Relaxed structures from a DFT study of a Ge dangling bond (backed by three O) near the interface of GeO2 on Ge(001)

They can include metastable forms and reference structures, such as a clean host or a free molecule. Learned potentials proposed many of the starting structures, and made any amorphous part.

A reaction's end (Ge124H8NO63, net moment 1 μB), relaxed in r2SCAN:
196
Lattice="11.3532 0 0 0 11.3532 0 0.4811 -0.3806 28.5721" pbc="T T T"
O 10.754 10.131 0.021
H 4.391 9.38 0.135
O 5.084 4.831 0.157
O 5.799 0.582 0.479
O 3.227 2.847 0.84
O 8.691 8.235 0.791
H 11.199 5.399 0.983
Ge 7.217 1.343 1.278
Ge 2.066 7.472 1.279
Ge 9.883 9.433 1.412
Ge 2.045 1.667 1.474
Ge 4.324 4.053 1.564
Ge 10.263 4.375 1.624
Ge 3.901 9.191 1.561
Ge 7.531 7.154 1.676
Ge 8.654 11.191 2.639
Ge 0.258 2.744 2.807
Ge 5.961 2.777 2.843
Ge 2.974 5.661 2.777
Ge 0.276 8.364 2.765
Ge 3.116 11.204 2.751
Ge 5.808 8.385 2.877
Ge 8.795 5.627 3.065
Ge 10.118 1.257 4.108
Ge 4.543 1.266 4.205
Ge 1.63 4.198 4.241
Ge 1.589 9.894 4.199
Ge 7.262 9.864 4.2
Ge 7.319 4.159 4.327
Ge 4.466 6.912 4.288
Ge 10.274 7.039 4.346
Ge 3.086 2.728 5.581
Ge 8.769 2.689 5.62
Ge 3.034 8.425 5.602
Ge 8.735 8.466 5.617
Ge 0.165 11.262 5.624
Ge 5.878 5.545 5.726
Ge 0.264 5.564 5.736
Ge 5.918 11.254 5.686
Ge 1.622 1.335 7.005
Ge 7.325 7.022 7.043
Ge 4.464 9.818 7.045
Ge 7.344 1.313 7.084
Ge 4.458 4.113 7.099
Ge 10.158 4.125 7.069
Ge 1.672 7.009 7.099
Ge 10.126 9.853 7.083
Ge 3.03 -0.099 8.418
Ge 8.726 5.579 8.436
Ge 8.733 -0.095 8.524
Ge 0.235 2.725 8.477
Ge 5.904 2.715 8.487
Ge 3.07 5.572 8.511
Ge 0.207 8.413 8.473
Ge 5.892 8.41 8.471
Ge 4.446 1.294 9.863
Ge 10.178 1.318 9.919
Ge 1.631 4.144 9.916
Ge 7.317 4.177 9.865
Ge 4.499 6.99 9.917
Ge 10.132 6.976 9.88
Ge 1.645 9.832 9.86
Ge 7.289 9.829 9.916
Ge 0.247 -0.135 11.3
Ge 5.823 -0.118 11.303
Ge 3.065 2.711 11.315
Ge 8.753 2.792 11.273
Ge 5.899 5.544 11.319
Ge 0.192 5.567 11.304
Ge 3.068 8.439 11.291
Ge 8.712 8.388 11.309
Ge 7.246 1.395 12.593
Ge 1.675 1.252 12.735
Ge 4.464 4.143 12.749
Ge 1.63 7.009 12.662
Ge 7.288 6.968 12.742
Ge 10.171 9.799 12.697
Ge 10.15 4.162 12.766
Ge 4.43 9.835 12.794
Ge 8.669 -0.042 13.893
Ge 0.263 2.68 14.094
Ge 3.004 5.59 14.092
Ge 0.259 8.372 14.148
Ge 5.885 2.714 14.161
Ge 8.727 5.605 14.184
Ge 5.833 8.364 14.158
Ge 3.037 -0.119 14.294
Ge 7.359 9.859 15.324
Ge 10.111 1.235 15.374
Ge 1.661 4.116 15.506
Ge 7.293 4.165 15.569
Ge 4.321 7 15.611
Ge 10.219 6.956 15.61
Ge 4.558 1.259 15.68
Ge 1.588 9.766 15.728
Ge 9.203 8.95 16.593
Ge 10.933 10.764 16.742
Ge 8.973 2.862 16.762
Ge 3.365 3.037 16.928
Ge 11.381 5.231 16.925
Ge 5.675 5.447 16.896
Ge 6.052 11.101 16.915
Ge 2.961 8.343 17.246
O 10.123 4.056 17.345
O 4.523 4.249 17.552
H 6.909 0.559 17.881
O 6.424 6.413 18.205
O 8.416 8.863 18.203
O 8.471 2.11 18.302
H 0.605 5.529 18.29
Ge 4.692 9.677 18.35
O 10.87 0.148 18.384
O 2.515 2.49 18.399
O 2.104 7.324 18.516
O 3.908 11.054 19.178
O 10.651 7.433 19.305
O 6.719 3.848 19.528
O 5.48 8.722 19.644
O 1.152 9.613 19.615
Ge 0.959 7.88 19.729
Ge 9.21 8.39 19.677
Ge 8.226 2.962 19.789
Ge 6.368 7.22 19.757
Ge 11.168 10.708 19.897
Ge 2.622 2.977 20.064
O 9.609 3.934 20.207
O 3.811 4.238 20.282
O 7.96 7.493 20.481
O 9.797 9.806 20.546
O 1.11 3.686 20.555
Ge 5.492 4.394 20.678
Ge 3.944 0.176 20.837
O 0.381 0.571 20.985
O 5.693 6.106 20.954
O 2.99 1.607 21.081
O 7.999 1.835 21.11
O 5.595 0.534 21.312
Ge 10.919 3.778 21.344
O 1.222 7.421 21.4
O 3.409 10.184 21.809
Ge 6.505 1.835 22.016
O 5.824 3.441 22.115
O 10.821 5.274 22.2
O 10.62 2.53 22.546
O 5.638 8.39 22.519
Ge 11.447 0.993 22.641
Ge 0.397 6.63 22.735
Ge 4.323 9.429 23.08
O 10.407 -0.252 23.299
O 1.509 1.042 23.641
O 3.383 3.105 23.631
O 7.664 6.376 23.616
O 10.437 7.507 23.568
O 6.892 1.448 23.669
Ge 6.078 7.14 23.698
O 1.676 6.142 23.823
O 4.647 6.093 23.872
O 3.135 8.548 23.995
H 3.947 3.76 24.061
O 4.919 10.747 24.084
O 7.895 10.283 24.332
Ge 6.477 -0.026 24.515
Ge 9.194 6.668 24.52
Ge 3.148 6.863 24.474
H 8.782 1.965 24.603
Ge 2.162 2.354 24.609
Ge 9.467 10.943 24.731
O 0.822 3.447 24.853
O 9.897 5.148 25.055
O 6.011 8.186 25.12
N 9.099 1.368 25.37
H 9.859 1.866 25.889
O 8.73 7.659 25.899
H 8.316 1.313 26.038
O 2.907 1.676 26.036
Ge 11.19 4.364 25.957
O 10.124 10.151 26.093
O 6.494 0.521 26.181
O 3.079 6.63 26.192
O 1.544 10.522 26.285
O 0.556 7.91 26.482
Ge 7.085 7.954 26.47
O 10.442 3.049 26.887
Ge 11.569 9.561 26.897
Ge 2.674 0.265 27.039
O 0.738 5.269 27.117
O 6.45 6.529 27.223
Ge 1.688 6.773 27.315
O 4.181 10.747 27.301
O 6.908 9.397 27.44
Ge 5.918 10.861 27.505
O 8.191 4.36 27.702
Ge 9.41 3.255 28.336
O 1.861 0.694 28.515
O 8.623 1.665 28.48
Ge 7.01 5.428 28.478

A reaction's end (Ge124H8NO63, net moment 1 μB), relaxed in r2SCAN under constraints:
196
Lattice="11.3532 0 0 0 11.3532 0 0.4811 -0.3806 28.5721" pbc="T T T"
O 4.94 4.895 0.134
H 4.357 9.32 0.072
O 5.815 0.607 0.514
O 3.146 2.855 0.819
O 8.565 8.25 0.783
H 11.134 5.481 1.022
Ge 7.217 1.386 1.291
Ge 2.063 7.46 1.301
Ge 9.752 9.504 1.272
Ge 1.962 1.665 1.419
Ge 4.257 4.048 1.53
Ge 3.872 9.206 1.498
Ge 10.184 4.429 1.594
Ge 7.439 7.148 1.669
Ge 0.198 8.431 2.626
Ge 8.602 11.208 2.637
Ge 3.048 11.21 2.707
Ge 0.182 2.773 2.752
Ge 5.919 2.807 2.812
Ge 2.942 5.656 2.774
Ge 5.733 8.39 2.873
Ge 8.729 5.654 3.063
Ge 10.066 1.285 4.079
Ge 1.518 9.902 4.14
Ge 4.492 1.285 4.153
Ge 1.546 4.217 4.203
Ge 7.192 9.89 4.176
Ge 7.253 4.187 4.315
Ge 4.4 6.931 4.287
Ge 10.223 7.102 4.271
Ge 3.024 2.748 5.535
Ge 0.11 -0.075 5.583
Ge 8.706 2.709 5.596
Ge 2.956 8.445 5.577
Ge 8.681 8.496 5.58
Ge 5.852 -0.071 5.657
Ge 0.194 5.612 5.683
Ge 5.813 5.563 5.717
Ge 1.571 1.349 6.962
Ge 10.1 4.158 7.025
Ge 7.278 7.045 7.007
Ge 4.401 9.841 7.011
Ge 7.287 1.33 7.058
Ge 4.397 4.121 7.071
Ge 1.608 7.024 7.073
Ge 10.072 9.875 7.051
Ge 2.978 -0.077 8.391
Ge 0.182 2.749 8.431
Ge 8.67 5.597 8.408
Ge 0.146 8.428 8.447
Ge 5.841 8.433 8.435
Ge 8.678 -0.078 8.497
Ge 5.849 2.729 8.463
Ge 3.009 5.581 8.483
Ge 4.395 1.309 9.841
Ge 7.266 4.192 9.837
Ge 1.593 9.848 9.828
Ge 10.13 1.339 9.88
Ge 1.578 4.151 9.887
Ge 4.454 7.002 9.878
Ge 10.077 6.991 9.855
Ge 7.24 9.844 9.889
Ge 8.704 2.804 11.243
Ge 0.201 -0.114 11.268
Ge 5.774 -0.106 11.277
Ge 3.019 2.727 11.294
Ge 5.851 5.561 11.293
Ge 11.494 5.576 11.274
Ge 3.021 8.448 11.254
Ge 8.662 8.402 11.288
Ge 7.2 1.406 12.566
Ge 1.593 7.012 12.627
Ge 1.633 1.263 12.71
Ge 4.423 4.158 12.729
Ge 10.105 4.171 12.738
Ge 7.241 6.979 12.72
Ge 10.133 9.816 12.666
Ge 4.387 9.84 12.764
Ge 8.628 -0.029 13.864
Ge 5.845 2.725 14.141
Ge 11.576 2.692 14.069
Ge 2.967 5.604 14.077
Ge 5.785 8.371 14.141
Ge 11.586 8.387 14.109
Ge 8.683 5.609 14.156
Ge 2.996 -0.114 14.269
Ge 10.074 1.243 15.343
Ge 7.325 9.865 15.293
Ge 1.634 4.116 15.486
Ge 7.26 4.17 15.554
Ge 4.279 7.013 15.611
Ge 10.192 6.965 15.556
Ge 4.524 1.259 15.658
Ge 1.563 9.765 15.71
Ge 9.172 8.945 16.553
Ge 8.952 2.874 16.744
Ge 10.899 10.761 16.695
Ge 3.333 3.031 16.922
Ge 11.358 5.259 16.885
Ge 5.644 5.454 16.884
Ge 6.035 11.111 16.891
O 10.088 4.098 17.29
Ge 2.947 8.377 17.271
O 4.501 4.243 17.519
H 6.91 0.598 17.819
H 0.581 5.6 18.239
O 6.377 6.424 18.188
O 8.399 8.817 18.159
O 10.85 0.154 18.319
O 8.485 2.133 18.29
O 2.503 2.495 18.396
Ge 4.708 9.692 18.367
O 2.096 7.391 18.559
O 3.964 11.076 19.197
O 10.672 7.474 19.317
O 6.797 3.895 19.547
Ge 9.201 8.396 19.65
O 5.494 8.72 19.642
O 1.129 9.691 19.667
Ge 8.298 2.993 19.789
Ge 6.362 7.204 19.76
Ge 0.959 7.956 19.784
Ge 11.114 10.772 19.871
Ge 2.647 2.958 20.075
O 9.701 3.957 20.156
O 3.902 4.151 20.277
O 7.967 7.473 20.448
O 9.735 9.852 20.473
O 1.181 3.759 20.553
Ge 5.562 4.371 20.716
Ge 4.009 0.205 20.863
O 11.579 0.715 20.906
O 5.691 6.098 20.959
O 2.933 1.552 21.062
O 8.093 1.857 21.097
O 5.653 0.639 21.273
Ge 10.982 3.831 21.337
O 1.237 7.503 21.452
O 3.528 10.194 21.824
Ge 6.632 1.845 22.06
O 5.934 3.453 22.164
O 10.88 5.339 22.169
O 5.7 8.369 22.544
Ge 11.299 1.019 22.605
O 10.664 2.644 22.576
Ge 0.404 6.694 22.779
O 10.165 -0.192 23.104
Ge 4.441 9.474 23.117
O 10.397 7.547 23.545
O 1.356 0.946 23.624
O 3.343 2.904 23.599
O 7.1 1.417 23.67
O 7.69 6.375 23.712
Ge 6.104 7.142 23.756
O 4.644 6.128 23.944
O 1.667 6.278 23.929
H 3.866 3.594 24.023
O 3.218 8.633 24.034
O 5.072 10.801 24.067
Ge 3.177 6.962 24.535
O 7.944 10.168 24.463
Ge 6.64 -0.006 24.569
Ge 2.085 2.213 24.594
Ge 9.229 6.72 24.594
Ge 9.581 10.811 24.71
O 0.924 3.484 24.889
O 10.095 5.294 25.13
O 6 8.21 25.159
H 9.339 1.812 25.262
O 10.544 9.597 25.48
N 9.643 0.95 25.694
O 2.902 1.468 25.954
Ge 11.299 4.371 26.014
O 8.707 7.609 26.024
O 6.504 0.59 26.208
H 11.594 0.974 26.214
O 3.122 6.826 26.278
Ge 7.064 8 26.515
O 1.766 10.079 26.529
H 9.308 0.903 26.649
O 10.404 3.181 26.921
Ge 11.539 9.424 26.886
Ge 2.642 0.142 27.046
O 11.793 7.706 27.053
O 1.025 5.107 27.184
O 6.346 6.616 27.288
Ge 1.809 6.666 27.451
O 6.905 9.443 27.487
O 4.207 10.799 27.451
Ge 5.943 10.933 27.508
O 8.046 4.36 27.7
Ge 9.343 3.332 28.3
O 10.724 9.963 28.35
O 1.785 0.654 28.486
O 8.659 1.704 28.535
Ge 6.899 5.451 28.472

A reaction's end (Ge124H8NO63, net moment 1 μB), relaxed in r2SCAN:
196
Lattice="11.3532 0 0 0 11.3532 0 0.4811 -0.3806 28.5721" pbc="T T T"
O 10.739 10.142 0.013
H 4.372 9.401 0.134
O 5.064 4.847 0.152
O 5.781 0.597 0.473
O 3.208 2.863 0.835
O 8.674 8.25 0.785
H 11.182 5.416 0.977
Ge 7.199 1.357 1.274
Ge 2.049 7.487 1.273
Ge 9.867 9.447 1.406
Ge 2.027 1.683 1.47
Ge 4.305 4.069 1.559
Ge 10.246 4.392 1.617
Ge 3.882 9.208 1.559
Ge 7.512 7.17 1.669
Ge 8.636 11.206 2.633
Ge 3.098 11.221 2.748
Ge 0.24 2.761 2.802
Ge 5.942 2.792 2.837
Ge 2.956 5.677 2.773
Ge 0.259 8.38 2.759
Ge 5.79 8.401 2.872
Ge 8.777 5.643 3.059
Ge 10.1 1.273 4.102
Ge 4.525 1.283 4.201
Ge 1.612 4.214 4.237
Ge 1.571 9.909 4.194
Ge 7.245 9.879 4.195
Ge 7.301 4.174 4.321
Ge 4.449 6.928 4.283
Ge 10.257 7.055 4.34
Ge 0.148 -0.075 5.618
Ge 3.069 2.744 5.577
Ge 8.751 2.704 5.615
Ge 3.016 8.441 5.596
Ge 8.717 8.481 5.612
Ge 0.246 5.58 5.73
Ge 5.861 5.56 5.721
Ge 5.901 11.27 5.68
Ge 1.605 1.35 7.001
Ge 7.308 7.037 7.038
Ge 4.447 9.834 7.039
Ge 7.326 1.329 7.078
Ge 4.441 4.128 7.093
Ge 10.14 4.14 7.063
Ge 1.654 7.025 7.094
Ge 10.108 9.869 7.078
Ge 3.013 -0.084 8.413
Ge 8.708 5.593 8.431
Ge 8.715 -0.079 8.519
Ge 0.217 2.741 8.472
Ge 5.887 2.731 8.482
Ge 3.052 5.587 8.506
Ge 0.19 8.428 8.467
Ge 5.874 8.425 8.466
Ge 4.428 1.309 9.858
Ge 10.16 1.333 9.913
Ge 1.613 4.159 9.91
Ge 7.3 4.192 9.86
Ge 4.482 7.005 9.912
Ge 10.114 6.991 9.874
Ge 1.627 9.847 9.855
Ge 7.272 9.844 9.91
Ge 0.229 -0.12 11.295
Ge 5.806 -0.103 11.298
Ge 3.048 2.726 11.309
Ge 8.735 2.807 11.268
Ge 5.882 5.559 11.314
Ge 11.528 5.582 11.299
Ge 8.694 8.402 11.303
Ge 3.05 8.453 11.286
Ge 7.228 1.41 12.588
Ge 1.658 1.267 12.73
Ge 4.446 4.157 12.743
Ge 1.613 7.023 12.658
Ge 7.271 6.983 12.736
Ge 10.153 9.813 12.691
Ge 10.132 4.177 12.761
Ge 4.413 9.85 12.788
Ge 8.652 -0.027 13.888
Ge 0.245 2.695 14.089
Ge 2.986 5.604 14.086
Ge 0.241 8.387 14.143
Ge 5.867 2.729 14.155
Ge 8.71 5.62 14.179
Ge 5.816 8.379 14.153
Ge 3.019 -0.104 14.289
Ge 7.341 9.874 15.318
Ge 10.093 1.249 15.369
Ge 1.644 4.131 15.501
Ge 7.275 4.18 15.564
Ge 4.304 7.015 15.605
Ge 10.202 6.97 15.606
Ge 4.541 1.274 15.674
Ge 1.569 9.781 15.722
Ge 9.185 8.965 16.588
Ge 10.916 10.779 16.737
Ge 8.954 2.877 16.757
Ge 3.347 3.051 16.922
Ge 11.363 5.245 16.921
Ge 5.657 5.462 16.89
Ge 6.034 11.115 16.909
Ge 2.943 8.358 17.239
O 10.105 4.07 17.339
O 4.505 4.263 17.546
H 6.892 0.572 17.876
O 6.405 6.428 18.2
O 8.398 8.879 18.198
O 8.45 2.125 18.297
H 0.587 5.539 18.287
Ge 4.672 9.692 18.344
O 10.853 0.162 18.38
O 2.498 2.503 18.392
O 2.084 7.334 18.505
O 3.889 11.07 19.173
O 10.63 7.445 19.296
O 6.697 3.863 19.524
O 5.461 8.738 19.638
O 1.134 9.623 19.602
Ge 0.94 7.891 19.718
Ge 9.192 8.404 19.671
Ge 8.205 2.978 19.784
Ge 6.349 7.235 19.751
Ge 11.153 10.719 19.891
Ge 2.603 2.993 20.058
O 9.588 3.949 20.201
O 3.789 4.256 20.275
O 1.089 3.7 20.545
O 7.941 7.508 20.475
O 9.782 9.818 20.54
Ge 5.471 4.41 20.673
Ge 3.925 0.192 20.832
O 5.674 6.122 20.948
O 0.372 0.578 20.982
O 2.974 1.625 21.076
O 7.978 1.851 21.106
O 5.575 0.549 21.309
Ge 10.899 3.791 21.336
O 1.202 7.432 21.39
O 3.389 10.201 21.804
Ge 6.484 1.852 22.012
O 5.803 3.457 22.11
O 10.801 5.286 22.194
O 10.6 2.54 22.535
O 5.619 8.408 22.512
Ge 11.431 1.006 22.635
Ge 11.731 6.643 22.726
Ge 4.303 9.445 23.073
O 10.392 -0.239 23.294
O 1.492 1.059 23.635
O 3.364 3.124 23.63
O 7.646 6.392 23.608
O 10.419 7.521 23.559
O 6.87 1.465 23.665
Ge 6.059 7.156 23.69
O 1.658 6.154 23.813
O 4.63 6.108 23.863
O 3.115 8.562 23.987
H 3.93 3.775 24.061
O 4.899 10.761 24.08
O 7.877 10.3 24.322
Ge 6.457 -0.011 24.509
Ge 9.175 6.684 24.512
Ge 3.129 6.877 24.465
H 8.764 1.983 24.6
Ge 2.142 2.371 24.605
Ge 9.447 10.959 24.724
O 0.799 3.461 24.846
O 9.875 5.163 25.048
O 5.992 8.202 25.112
N 9.081 1.384 25.364
H 9.843 1.88 25.883
Ge 11.169 4.38 25.95
O 8.711 7.676 25.89
H 8.299 1.327 26.033
O 2.885 1.694 26.034
O 10.102 10.169 26.088
O 6.477 0.532 26.177
O 3.059 6.642 26.183
O 1.523 10.542 26.279
O 0.536 7.928 26.466
Ge 7.066 7.968 26.462
O 10.423 3.065 26.881
Ge 11.548 9.577 26.888
Ge 2.654 0.282 27.035
O 0.717 5.287 27.108
O 6.432 6.541 27.213
Ge 1.667 6.792 27.305
O 4.161 10.763 27.295
O 6.886 9.409 27.436
Ge 5.899 10.874 27.5
O 8.172 4.375 27.698
Ge 9.392 3.271 28.331
O 1.842 0.708 28.512
O 8.605 1.68 28.477
Ge 6.99 5.444 28.472

A reaction's end (Ge124H8NO63, net moment 1 μB), relaxed in r2SCAN:
196
Lattice="11.3532 0 0 0 11.3532 0 0.4811 -0.3806 28.5721" pbc="T T T"
O 5.016 4.838 0.125
H 4.343 9.349 0.071
O 5.815 0.603 0.502
O 3.177 2.838 0.821
O 8.617 8.235 0.787
H 11.162 5.464 1.032
Ge 7.225 1.367 1.291
Ge 2.067 7.462 1.296
Ge 9.794 9.483 1.323
Ge 1.995 1.651 1.435
Ge 4.293 4.032 1.527
Ge 3.885 9.202 1.504
Ge 10.21 4.415 1.607
Ge 7.476 7.136 1.66
Ge 8.615 11.195 2.645
Ge 0.222 8.408 2.668
Ge 3.07 11.199 2.731
Ge 0.207 2.758 2.759
Ge 5.938 2.786 2.825
Ge 2.966 5.648 2.754
Ge 5.759 8.377 2.86
Ge 8.752 5.641 3.07
Ge 10.086 1.272 4.084
Ge 4.516 1.269 4.172
Ge 1.578 4.205 4.2
Ge 1.543 9.889 4.162
Ge 7.212 9.872 4.181
Ge 7.276 4.173 4.319
Ge 4.422 6.92 4.277
Ge 10.245 7.076 4.295
Ge 3.048 2.738 5.543
Ge 8.73 2.697 5.602
Ge 2.986 8.43 5.585
Ge 8.702 8.481 5.588
Ge 0.128 11.267 5.593
Ge 0.225 5.589 5.693
Ge 5.833 5.552 5.714
Ge 5.878 11.264 5.669
Ge 1.592 1.341 6.968
Ge 10.125 4.142 7.034
Ge 7.296 7.032 7.012
Ge 4.425 9.827 7.022
Ge 7.312 1.318 7.064
Ge 4.42 4.112 7.076
Ge 1.633 7.011 7.079
Ge 10.091 9.864 7.059
Ge 2.999 -0.086 8.395
Ge 0.204 2.736 8.441
Ge 8.692 5.587 8.411
Ge 5.865 8.421 8.444
Ge 8.701 -0.088 8.505
Ge 5.873 2.719 8.467
Ge 3.034 5.571 8.491
Ge 0.169 8.418 8.45
Ge 4.417 1.301 9.845
Ge 7.288 4.183 9.842
Ge 1.614 9.84 9.832
Ge 10.152 1.329 9.889
Ge 1.601 4.142 9.893
Ge 4.477 6.992 9.886
Ge 10.098 6.982 9.859
Ge 7.262 9.834 9.896
Ge 8.726 2.797 11.248
Ge 0.223 -0.123 11.275
Ge 5.796 -0.113 11.282
Ge 3.041 2.719 11.3
Ge 5.874 5.552 11.299
Ge 11.516 5.567 11.277
Ge 3.043 8.441 11.258
Ge 8.685 8.394 11.294
Ge 7.22 1.402 12.57
Ge 1.614 7.005 12.629
Ge 1.654 1.256 12.717
Ge 4.444 4.152 12.735
Ge 10.127 4.164 12.742
Ge 7.263 6.971 12.726
Ge 10.154 9.81 12.673
Ge 4.408 9.835 12.767
Ge 8.649 -0.031 13.868
Ge 0.244 2.687 14.075
Ge 5.868 2.722 14.148
Ge 2.988 5.601 14.08
Ge 0.255 8.379 14.111
Ge 5.806 8.366 14.144
Ge 8.706 5.603 14.162
Ge 3.019 -0.121 14.273
Ge 7.344 9.864 15.295
Ge 10.094 1.24 15.351
Ge 1.652 4.114 15.49
Ge 7.283 4.165 15.561
Ge 4.298 7.012 15.614
Ge 10.214 6.962 15.56
Ge 4.543 1.257 15.66
Ge 1.584 9.757 15.709
Ge 9.194 8.945 16.55
Ge 10.928 10.759 16.699
Ge 8.972 2.87 16.758
Ge 3.352 3.03 16.924
Ge 11.378 5.256 16.892
Ge 5.667 5.456 16.884
Ge 6.053 11.111 16.893
O 10.107 4.097 17.299
Ge 2.964 8.373 17.276
O 4.527 4.237 17.514
H 6.931 0.598 17.82
O 8.41 8.801 18.147
H 0.603 5.594 18.246
O 6.388 6.441 18.184
O 10.919 0.162 18.314
O 8.51 2.138 18.309
O 2.519 2.498 18.398
Ge 4.718 9.703 18.37
O 2.114 7.38 18.559
O 3.973 11.086 19.203
O 10.687 7.473 19.32
O 6.816 3.916 19.539
Ge 9.223 8.411 19.641
O 5.516 8.741 19.643
O 1.161 9.674 19.68
Ge 8.314 3.012 19.801
Ge 6.385 7.226 19.753
Ge 0.977 7.941 19.787
Ge 11.165 10.781 19.873
Ge 2.665 2.973 20.073
O 9.717 3.97 20.181
O 3.907 4.186 20.25
O 7.988 7.495 20.449
O 9.752 9.882 20.43
O 1.198 3.766 20.563
Ge 5.567 4.401 20.693
Ge 4.027 0.213 20.869
O 11.662 0.72 20.897
O 5.704 6.124 20.948
O 2.988 1.586 21.076
O 8.091 1.883 21.113
O 5.674 0.635 21.286
Ge 11.001 3.804 21.357
O 1.251 7.467 21.45
O 3.547 10.201 21.834
Ge 6.618 1.879 22.055
O 5.922 3.485 22.143
O 10.911 5.294 22.235
Ge 11.364 0.974 22.615
O 10.673 2.582 22.558
O 5.734 8.389 22.553
Ge 0.45 6.661 22.796
O 10.392 10.937 23.015
Ge 4.467 9.486 23.126
O 1.442 0.974 23.614
O 3.431 2.928 23.622
O 10.48 7.516 23.628
O 7.055 1.492 23.685
O 7.739 6.388 23.71
Ge 6.16 7.168 23.763
O 1.74 6.252 23.915
O 4.71 6.144 23.965
H 3.942 3.613 24.072
O 3.26 8.633 24.055
O 5.09 10.816 24.079
O 7.993 10.255 24.346
Ge 6.662 0.025 24.548
Ge 3.228 6.957 24.542
Ge 2.137 2.257 24.576
Ge 9.269 6.683 24.622
Ge 9.633 10.889 24.598
H 9.125 1.881 24.765
O 0.969 3.519 24.873
N 9.797 1.227 25.146
O 10.056 5.215 25.171
O 6.081 8.241 25.164
O 10.382 9.76 25.669
O 2.837 1.559 26.023
Ge 11.311 4.331 26.021
O 8.757 7.578 26.05
H 9.915 1.397 26.134
O 6.584 0.568 26.209
H 4.114 4.169 26.236
O 3.158 6.812 26.287
O 1.683 10.256 26.398
Ge 7.117 7.981 26.533
O 0.504 7.762 26.925
Ge 11.554 9.477 26.898
Ge 2.701 0.161 27.039
O 10.507 3.099 26.977
O 0.99 5.141 27.188
O 6.385 6.585 27.276
O 4.254 10.759 27.347
Ge 1.81 6.685 27.428
O 6.941 9.413 27.52
Ge 5.994 10.91 27.493
O 8.128 4.355 27.679
Ge 9.384 3.294 28.314
O 1.853 0.601 28.504
O 8.676 1.685 28.549
Ge 6.958 5.422 28.456
O 10.889 9.94 28.454
